Relaxed point defects in Ga2S3 (P61)

Each is one defect in a periodic cell, named by the atoms that it adds and removes. Nearby atoms may have rearranged, and its site needn't be the most stable one. Unless it was free, the lattice is the bulk crystal's, which may come from another functional.

Si in place of one S atom (Ga36S53Si, charge -2), loosely relaxed in r2SCAN:
90
Lattice="9.7198 5.6117 0 0 11.2234 0 0 0 18.1397" pbc="T T T"
S 4.253 3.733 0.66
S 1.05 5.65 0.682
S 7.522 5.641 0.718
S 0.979 9.36 0.671
S 7.455 9.354 0.734
S 4.222 11.25 0.687
S 4.263 7.544 0.808
S 7.507 13.124 0.817
S 0.932 2.067 0.974
Ga 4.302 3.543 2.949
Ga 1.102 5.623 2.982
Ga 7.592 5.632 2.98
Ga 7.524 9.14 2.969
Ga 1.06 9.155 2.955
Ga 4.336 11.246 2.991
S 2.124 3.682 3.731
S 5.352 5.49 3.681
S 5.336 9.304 3.746
S 2.104 11.122 3.675
S 8.6 11.107 3.687
S 8.601 14.901 3.734
S 2.057 7.411 3.858
S 5.295 13.026 3.866
S 8.464 7.408 3.961
Ga 2.166 3.785 6.037
Ga 5.551 5.491 5.974
Ga 5.398 9.401 6.046
Ga 2.312 11.116 5.973
Ga 8.796 11.115 5.976
Ga 8.641 14.996 6.035
S 1.153 1.784 6.689
S 4.398 7.392 6.698
S 1.119 9.285 6.748
S 7.631 13.002 6.7
S 4.36 3.663 6.752
S 7.592 9.299 6.761
S 1.083 5.509 6.879
S 7.551 5.48 6.897
S 4.316 11.127 6.881
Ga 1.244 1.913 9.005
Ga 4.486 7.53 9.009
Ga 7.737 13.146 9.011
Ga 4.296 3.737 9.077
Ga 1.053 9.359 9.073
Ga 7.528 9.353 9.089
S 2.27 7.491 9.728
S 8.741 7.471 9.676
S 5.521 13.088 9.721
S 2.234 3.691 9.843
S 5.465 5.594 9.773
S 2.249 11.199 9.763
S 8.728 11.207 9.768
S 5.465 9.306 9.867
S 8.725 14.91 9.88
Ga 8.682 7.57 12.018
Ga 5.421 5.566 12.132
Ga 2.203 7.653 12.054
Ga 2.142 11.216 12.108
Ga 8.641 11.186 12.114
Ga 5.425 13.239 12.051
S 1.14 1.93 12.725
S 7.624 5.636 12.705
S 4.355 3.762 12.835
S 1.147 5.697 12.77
S 4.369 7.519 12.809
S 7.601 9.366 12.768
S 4.374 11.287 12.757
S 7.601 13.123 12.811
S 1.151 9.399 12.878
Ga 0.859 1.849 15.143
Ga 1.017 5.682 15.118
Ga 4.126 11.297 15.096
Ga 7.485 5.909 15.151
Ga 4.359 7.388 15.17
Ga 7.612 13.068 15.159
Si 8.351 8.014 15.641
S 2.202 3.823 15.781
S 5.345 5.54 15.778
S 2.136 7.592 15.815
S 5.363 9.418 15.784
S 5.391 13.115 15.824
S 8.576 15.045 15.801
S 8.672 11.279 15.894
S 2.105 11.357 15.913
Ga 8.761 7.488 17.886
Ga 2.016 3.652 18.058
Ga 2.22 7.515 18.132
Ga 5.298 9.31 18.11
Ga 5.464 13.083 18.134
Ga 8.453 14.922 18.079

Si in place of one S atom (Ga36S53Si), loosely relaxed in r2SCAN:
90
Lattice="9.7198 5.6117 0 0 11.2234 0 0 0 18.1397" pbc="T T T"
Ga 8.683 7.396 0.004
S 4.239 3.668 0.648
S 0.99 9.288 0.648
S 7.439 9.261 0.647
S 7.488 5.538 0.703
S 0.979 5.559 0.674
S 4.24 11.185 0.721
S 7.55 12.973 0.688
S 1.012 1.861 0.817
S 4.223 7.429 0.831
Ga 4.3 3.552 2.971
Ga 1.08 5.607 3.013
Ga 7.58 5.61 3.028
Ga 7.536 9.147 2.964
Ga 1.072 9.161 2.969
Ga 4.347 11.246 3.041
S 2.117 3.665 3.724
S 5.348 5.517 3.682
S 5.361 9.29 3.74
S 2.116 11.124 3.695
S 8.574 11.116 3.665
S 8.606 14.888 3.717
S 2.081 7.399 3.818
S 8.572 7.408 3.825
S 5.354 13.041 3.822
Ga 5.543 5.537 6
Ga 2.293 11.154 6.02
Ga 8.774 11.159 5.985
Ga 8.641 15.04 6.036
Ga 2.143 3.799 6.054
Ga 5.402 9.425 6.059
S 1.12 1.823 6.742
S 4.35 3.705 6.748
S 4.403 7.443 6.742
S 1.121 9.303 6.744
S 7.596 13.061 6.662
S 1.09 5.575 6.821
S 7.575 5.566 6.844
S 7.606 9.315 6.755
S 4.326 11.166 6.875
Ga 7.704 13.242 8.972
Ga 1.195 1.998 9.077
Ga 4.274 3.802 9.073
Ga 4.549 7.611 9.056
Ga 1.048 9.419 9.068
Ga 7.581 9.441 9.079
S 2.318 7.579 9.727
S 8.75 11.336 9.697
S 5.492 13.151 9.709
S 5.509 5.637 9.773
S 2.233 11.275 9.771
S 8.706 15.009 9.839
S 2.226 3.777 9.868
S 8.746 7.643 9.917
S 5.555 9.363 9.968
Ga 2.255 7.723 12.034
Ga 8.592 11.375 12.021
Ga 5.429 13.343 12.026
Ga 5.438 5.605 12.099
Ga 2.149 11.245 12.086
Ga 8.623 7.957 12.341
S 1.205 5.758 12.625
S 4.405 11.338 12.729
S 7.626 13.453 12.703
S 1.168 1.958 12.848
S 7.654 5.767 12.757
S 4.425 7.562 12.825
S 4.358 3.848 12.872
S 1.207 9.437 12.923
Si 7.416 9.846 13.379
Ga 1.016 5.586 14.892
Ga 7.514 13.005 14.947
Ga 7.409 5.595 15.023
Ga 4.181 11.237 15.026
Ga 1.135 1.726 15.12
Ga 4.311 7.326 15.12
S 8.481 10.904 15.266
S 2.118 3.741 15.772
S 2.071 7.428 15.803
S 8.643 7.401 15.829
S 5.273 9.325 15.829
S 5.374 13.063 15.794
S 8.593 14.896 15.763
S 5.407 5.603 15.958
S 2.197 11.227 15.971
Ga 2.009 3.621 18.081
Ga 2.187 7.401 18.137
Ga 5.197 9.213 18.129
Ga 5.457 13.011 18.128
Ga 8.49 14.819 18.08

Si in place of one S atom (Ga36S53Si, charge +2), loosely relaxed in r2SCAN:
90
Lattice="9.7198 5.6117 0 0 11.2234 0 0 0 18.1397" pbc="T T T"
Ga 5.253 9.362 0.006
Ga 8.516 14.909 0.012
Ga 5.419 13.139 0.057
S 7.55 13.028 0.636
S 4.225 3.797 0.674
S 7.482 5.62 0.715
S 1.001 5.665 0.651
S 4.304 7.522 0.749
S 1.025 9.366 0.667
S 7.483 9.369 0.664
S 4.221 11.281 0.731
S 1.015 1.925 0.751
Ga 4.308 3.626 2.993
Ga 1.114 5.673 2.995
Ga 7.598 5.664 3.047
Ga 1.106 9.193 2.98
Ga 7.575 9.191 2.983
Ga 4.377 11.297 3.048
S 2.126 3.72 3.721
S 5.373 5.584 3.732
S 5.385 9.326 3.748
S 2.146 11.17 3.684
S 8.612 11.172 3.681
S 8.621 14.913 3.717
S 2.133 7.439 3.827
S 8.62 7.449 3.831
S 5.369 13.103 3.831
Ga 2.199 3.828 6.033
Ga 5.597 5.533 6.04
Ga 2.37 11.149 5.971
Ga 8.844 11.143 5.984
Ga 8.645 14.985 6.029
Ga 5.429 9.42 6.059
S 1.216 1.807 6.677
S 1.158 9.284 6.673
S 7.654 9.272 6.689
S 4.399 3.697 6.757
S 7.669 12.995 6.793
S 1.102 5.507 6.942
S 7.62 5.481 6.924
S 4.489 7.442 6.872
S 4.352 11.118 6.956
Ga 1.247 9.33 8.922
Ga 1.372 1.924 8.965
Ga 7.839 9.28 8.955
Ga 4.326 3.784 9.059
Ga 7.792 12.931 9.101
Ga 4.594 7.476 9.198
S 8.857 7.304 9.566
S 2.356 7.481 9.703
S 5.63 5.578 9.842
S 2.3 11.179 9.79
S 5.555 13.176 9.772
S 2.306 3.662 9.935
S 8.671 11.065 10.012
S 5.798 9.295 10.076
S 9.097 14.517 10.171
Ga 0.985 7.813 11.604
Ga 8.532 7.383 11.877
Si 6.729 8.991 12.111
Ga 2.017 11.217 12.085
Ga 5.24 13.441 12.057
Ga 5.537 5.6 12.183
S 0.72 5.72 12.629
S 0.949 1.973 12.734
S 7.755 5.377 12.763
S 4.938 7.796 12.815
S 4.243 11.474 12.772
S 4.216 3.995 12.883
Ga 8.044 11.03 12.881
S 7.385 13.229 12.863
S 1.433 9.348 13.117
Ga 0.957 5.769 14.944
Ga 1.009 1.871 15.07
Ga 7.477 5.654 15.061
Ga 4.097 11.409 15.088
Ga 4.488 7.527 15.169
Ga 7.411 13.183 15.185
S 8.428 11.144 15.382
S 2.034 3.858 15.717
S 2.185 7.538 15.764
S 8.531 7.574 15.771
S 5.339 9.558 15.819
S 8.636 15.001 15.825
S 5.422 5.668 15.87
S 2.055 11.333 15.88
S 5.237 13.262 15.871
Ga 1.998 3.713 18.062
Ga 2.238 7.497 18.122
Ga 8.666 7.486 18.131

Si in place of one S atom (Ga36S53Si, charge +4), loosely relaxed in r2SCAN:
90
Lattice="9.7198 5.6117 0 0 11.2234 0 0 0 18.1397" pbc="T T T"
Ga 2.243 7.582 0.011
Ga 5.443 13.174 0.069
S 1.187 2.059 0.388
S 4.314 3.897 0.65
S 1.017 5.725 0.694
S 0.969 9.397 0.657
S 7.451 9.573 0.681
S 4.249 11.317 0.721
S 4.283 7.591 0.843
Ga 8.618 7.628 0.894
S 7.455 13.513 0.923
Ga 4.283 3.617 2.966
Ga 1.132 5.677 3.039
Ga 1.032 9.196 2.977
Ga 7.385 9.451 2.997
Ga 4.273 11.319 3.055
S 8.588 7.435 3.174
S 2.085 3.68 3.685
S 5.226 5.636 3.72
S 2.046 11.179 3.688
S 8.6 11.223 3.737
S 5.279 9.332 3.769
S 5.345 13.095 3.794
S 8.581 14.84 3.799
S 2.077 7.476 3.868
Ga 7.5 5.596 4.039
Ga 2.082 3.75 6.038
Ga 5.241 5.554 6.043
Ga 2.248 11.138 6.012
Ga 5.34 9.472 6.101
Ga 8.769 11.116 6.054
Ga 8.659 14.838 6.134
S 7.534 5.65 6.372
S 1.061 1.786 6.729
S 4.314 3.612 6.75
S 4.25 7.496 6.735
S 7.552 9.254 6.731
S 1.115 9.271 6.788
S 7.544 12.956 6.811
S 1.079 5.514 6.888
S 4.268 11.214 6.885
Ga 4.388 7.582 9.033
Ga 1.225 1.895 9.057
Ga 4.218 3.682 9.073
Ga 7.475 9.276 9.065
Ga 0.994 9.35 9.115
Ga 7.697 13.061 9.141
S 5.415 5.58 9.641
S 8.694 7.414 9.719
S 2.189 7.457 9.727
S 2.232 11.172 9.792
S 5.449 13.049 9.809
S 8.597 14.97 9.755
S 2.211 3.666 9.941
S 8.701 11.077 9.862
S 5.467 9.272 9.964
Ga 5.421 5.669 11.906
Ga 8.769 7.459 12.009
Ga 2.194 7.686 12.008
Ga 2.132 11.132 12.112
Ga 5.451 13.147 12.09
Ga 8.764 11.021 12.171
S 7.588 5.58 12.617
S 1.196 1.894 12.737
S 1.239 5.712 12.773
S 4.388 7.549 12.773
S 7.598 12.86 12.844
S 1.087 9.363 12.876
S 4.314 11.282 12.88
S 4.821 3.842 13.165
S 8.193 9.16 13.418
Ga 6.585 4.79 14.583
Ga 0.376 2.74 14.782
Ga 1.026 5.927 15.059
Ga 4.313 7.466 15.088
Ga 7.479 12.685 15.144
Ga 4.011 11.318 15.178
S 8.371 14.775 15.481
S 2.242 4.038 15.587
S 2.124 7.74 15.827
S 5.296 9.483 15.773
S 1.884 10.959 15.905
S 5.302 13.075 15.89
S 8.776 11.148 16.025
S 5.376 5.824 16.104
Si 0.572 1.206 16.608
S 8.372 6.066 17.394
Ga 8.569 14.897 17.792
Ga 2.205 4.029 17.893
Ga 5.212 9.356 18.072

Si in place of one S atom (Ga36S53Si, charge -1, atomic moments summing to 0.5 μB), relaxed in r2SCAN:
90
Lattice="9.7198 5.6117 0 0 11.2234 0 0 0 18.1397" pbc="T T T"
Ga 8.698 7.46 0.003
S 4.223 3.737 0.649
S 1.017 5.626 0.693
S 7.501 5.615 0.721
S 0.974 9.334 0.656
S 7.463 9.328 0.651
S 4.25 11.241 0.679
S 1.013 1.93 0.843
S 4.233 7.551 0.838
S 7.472 13.142 0.847
Ga 4.314 3.573 2.959
Ga 1.112 5.641 3.014
Ga 7.602 5.645 3.039
Ga 1.074 9.167 2.963
Ga 7.547 9.185 2.966
Ga 4.353 11.255 2.995
S 2.12 11.132 3.634
S 2.141 3.704 3.715
S 5.373 5.527 3.688
S 5.356 9.3 3.693
S 8.597 11.155 3.654
S 2.092 7.43 3.843
S 8.585 7.447 3.832
S 5.325 13.048 3.832
S 8.622 14.925 3.759
Ga 2.326 11.164 5.943
Ga 2.177 3.804 6.045
Ga 5.549 5.544 6.012
Ga 5.392 9.43 6.019
Ga 8.773 11.154 5.975
Ga 8.662 15.045 6.086
S 1.195 1.81 6.631
S 4.387 7.43 6.712
S 1.149 9.329 6.749
S 7.565 9.351 6.678
S 7.646 13.06 6.734
S 4.381 3.703 6.756
S 1.084 5.548 6.836
S 4.346 11.2 6.791
S 7.585 5.587 6.862
Ga 1.192 1.848 8.988
Ga 4.449 7.582 9.046
Ga 4.264 3.763 9.084
Ga 7.442 9.237 9.054
Ga 1.101 9.379 9.086
Ga 7.766 13.152 9.057
Si 8.663 7.33 9.651
S 2.222 7.442 9.724
S 2.375 11.17 9.744
S 5.532 13.145 9.734
S 2.215 3.648 9.845
S 5.46 5.63 9.799
S 5.338 9.443 9.774
S 8.663 11.162 9.78
S 8.754 14.958 9.876
Ga 2.158 7.649 12.033
Ga 8.599 7.579 11.982
Ga 5.424 13.269 12.044
Ga 5.371 5.562 12.13
Ga 8.581 11.123 12.08
Ga 2.156 11.203 12.052
S 1.116 5.691 12.742
S 4.392 11.296 12.748
S 1.105 1.878 12.816
S 4.35 7.528 12.792
S 7.609 13.119 12.794
S 4.346 3.767 12.894
S 7.559 5.628 12.851
S 1.181 9.413 12.91
S 7.715 9.349 13.035
Ga 0.936 5.698 15.04
Ga 4.183 11.314 15.045
Ga 1.087 1.782 15.096
Ga 7.368 5.686 15.118
Ga 4.314 7.433 15.104
Ga 7.579 13.033 15.104
S 2.088 3.801 15.768
S 2.116 7.549 15.81
S 8.609 7.512 15.84
S 5.347 9.418 15.767
S 5.379 13.153 15.814
S 8.571 15.028 15.797
S 5.352 5.708 15.999
S 2.189 11.307 15.972
S 8.658 11.323 15.971
Ga 2 3.674 18.07
Ga 2.206 7.474 18.124
Ga 5.244 9.287 18.073
Ga 5.445 13.091 18.129
Ga 8.476 14.881 18.093

Si in place of one S atom (Ga36S53Si, charge +1, atomic moments summing to 0.5 μB), loosely relaxed in r2SCAN:
90
Lattice="9.7198 5.6117 0 0 11.2234 0 0 0 18.1397" pbc="T T T"
Ga 2.195 7.409 0.013
Ga 8.695 7.396 0.042
Ga 5.456 13.027 0.012
S 7.468 9.275 0.646
S 7.573 12.948 0.644
S 4.25 3.688 0.657
S 7.484 5.541 0.711
S 0.986 5.566 0.688
S 1.004 9.297 0.652
S 4.254 11.182 0.71
S 1.042 1.85 0.805
S 4.259 7.441 0.776
Ga 4.299 3.559 2.984
Ga 1.081 5.618 3.036
Ga 7.577 5.616 3.041
Ga 1.079 9.167 2.978
Ga 7.538 9.153 2.973
Ga 4.345 11.241 3.042
S 2.114 3.669 3.734
S 5.345 5.528 3.687
S 5.361 9.286 3.738
S 2.114 11.136 3.702
S 8.572 11.124 3.68
S 8.61 14.89 3.715
S 2.111 7.407 3.805
S 8.583 7.413 3.824
S 5.368 13.039 3.798
Ga 5.538 5.538 6.001
Ga 2.287 11.155 6.025
Ga 8.767 11.154 5.999
Ga 8.635 15.042 6.031
Ga 2.124 3.807 6.062
Ga 5.387 9.428 6.056
S 4.334 3.704 6.747
S 4.39 7.442 6.736
S 1.113 9.297 6.745
S 7.584 13.063 6.658
S 1.104 1.824 6.754
S 1.077 5.58 6.844
S 7.591 9.31 6.774
S 7.567 5.559 6.856
S 4.318 11.17 6.881
Ga 4.531 7.604 9.04
Ga 7.685 13.264 8.95
Ga 1.2 2.002 9.077
Ga 4.249 3.814 9.057
Ga 1.035 9.406 9.059
Ga 7.531 9.443 9.088
S 2.3 7.559 9.717
S 8.714 11.342 9.702
S 5.474 13.167 9.7
S 5.505 5.636 9.76
S 2.224 11.266 9.763
S 2.219 3.77 9.901
S 8.732 7.655 9.944
S 8.708 14.991 9.87
S 5.519 9.353 9.986
Ga 2.247 7.728 12.008
Ga 8.565 11.543 11.974
Ga 5.373 13.37 12.002
Ga 5.401 5.612 12.07
Ga 2.141 11.217 12.063
Ga 8.661 7.779 12.323
S 1.145 5.769 12.619
S 4.396 11.362 12.726
S 7.575 13.491 12.732
S 7.63 5.732 12.771
S 4.416 7.565 12.819
S 1.177 1.939 12.872
S 4.341 3.869 12.897
S 1.213 9.428 12.943
Si 7.778 9.833 13.378
Ga 1.041 5.573 14.894
Ga 4.171 11.254 15.028
Ga 7.475 13.042 14.985
Ga 7.398 5.585 15.057
Ga 4.299 7.335 15.119
Ga 1.126 1.703 15.16
S 8.471 10.896 15.3
S 2.108 3.729 15.776
S 2.053 7.428 15.803
S 8.635 7.39 15.848
S 5.313 9.344 15.764
S 5.344 13.086 15.805
S 8.601 14.901 15.778
S 5.388 5.61 15.959
S 2.194 11.198 15.979
Ga 2.02 3.635 18.103
Ga 5.242 9.233 18.099
Ga 8.503 14.828 18.11

Si in place of one S atom (Ga36S53Si, charge +3, atomic moments summing to 0.5 μB), loosely relaxed in r2SCAN:
90
Lattice="9.7198 5.6117 0 0 11.2234 0 0 0 18.1397" pbc="T T T"
S 0.875 1.838 0.031
Ga 2.196 7.479 0.039
Ga 5.414 13.037 0.106
S 0.943 9.342 0.642
S 4.222 3.708 0.711
S 0.983 5.612 0.709
S 7.397 9.429 0.711
S 4.143 11.224 0.721
S 7.536 13.007 0.715
S 7.421 5.561 0.765
S 4.258 7.477 0.803
Ga 8.658 7.498 1.038
Ga 4.247 3.543 3.023
Ga 1.011 9.174 2.97
Ga 7.367 9.397 3.027
Ga 4.245 11.262 3.049
Ga 7.431 5.479 3.086
Ga 1.081 5.655 3.051
S 8.592 7.467 3.394
S 2.054 3.676 3.732
S 5.242 5.55 3.723
S 2.025 11.155 3.685
S 8.559 11.217 3.737
S 2.083 7.449 3.826
S 5.248 9.286 3.776
S 5.322 13.023 3.823
S 8.555 14.849 3.771
Ga 5.481 5.528 6.036
Ga 2.254 11.135 6.008
Ga 8.772 11.165 6.048
Ga 2.114 3.789 6.072
Ga 5.344 9.438 6.104
Ga 8.595 15.01 6.1
S 1.09 1.807 6.717
S 4.345 3.646 6.74
S 7.57 5.641 6.725
S 4.322 7.434 6.715
S 7.572 9.295 6.732
S 1.085 9.28 6.752
S 7.568 13.027 6.778
S 1.083 5.554 6.89
S 4.275 11.186 6.888
Ga 1.278 1.914 9.017
Ga 4.273 3.712 9.044
Ga 4.468 7.556 9.002
Ga 1.04 9.35 9.062
Ga 7.52 9.302 9.052
Ga 7.75 13.145 9.071
S 5.483 5.577 9.689
S 8.761 7.447 9.722
S 2.261 7.464 9.711
S 2.269 11.182 9.743
S 8.739 11.141 9.796
S 5.529 13.111 9.811
S 2.269 3.671 9.931
S 5.515 9.259 9.953
S 8.743 14.888 9.95
Ga 5.492 5.707 11.937
Ga 8.855 7.5 11.997
Ga 2.217 7.699 11.983
Ga 2.17 11.199 12.05
Ga 8.786 11.174 12.074
Ga 5.546 13.223 12.092
S 7.681 5.636 12.641
S 1.262 1.982 12.724
S 1.264 5.655 12.733
S 4.4 7.542 12.793
S 4.397 11.349 12.764
S 1.223 9.406 12.932
S 7.701 12.986 12.911
S 7.787 9.294 13.002
S 4.942 3.894 13.237
Ga 6.738 4.838 14.627
Ga 1.265 5.683 15.029
Ga 4.023 11.346 15.048
Ga 1.051 2.101 15.142
Ga 4.362 7.47 15.106
Si 8.489 8.92 15.088
Ga 7.522 12.775 15.215
S 1.951 11.366 15.743
S 8.438 14.837 15.711
S 2.468 3.893 15.762
S 2.132 7.613 15.823
S 5.252 9.509 15.793
S 8.853 10.97 15.892
S 5.361 13.039 15.891
S 5.683 6.017 16.134
Ga 2.04 3.736 18.073
Ga 5.18 9.298 18.126
Ga 8.436 14.873 18.094
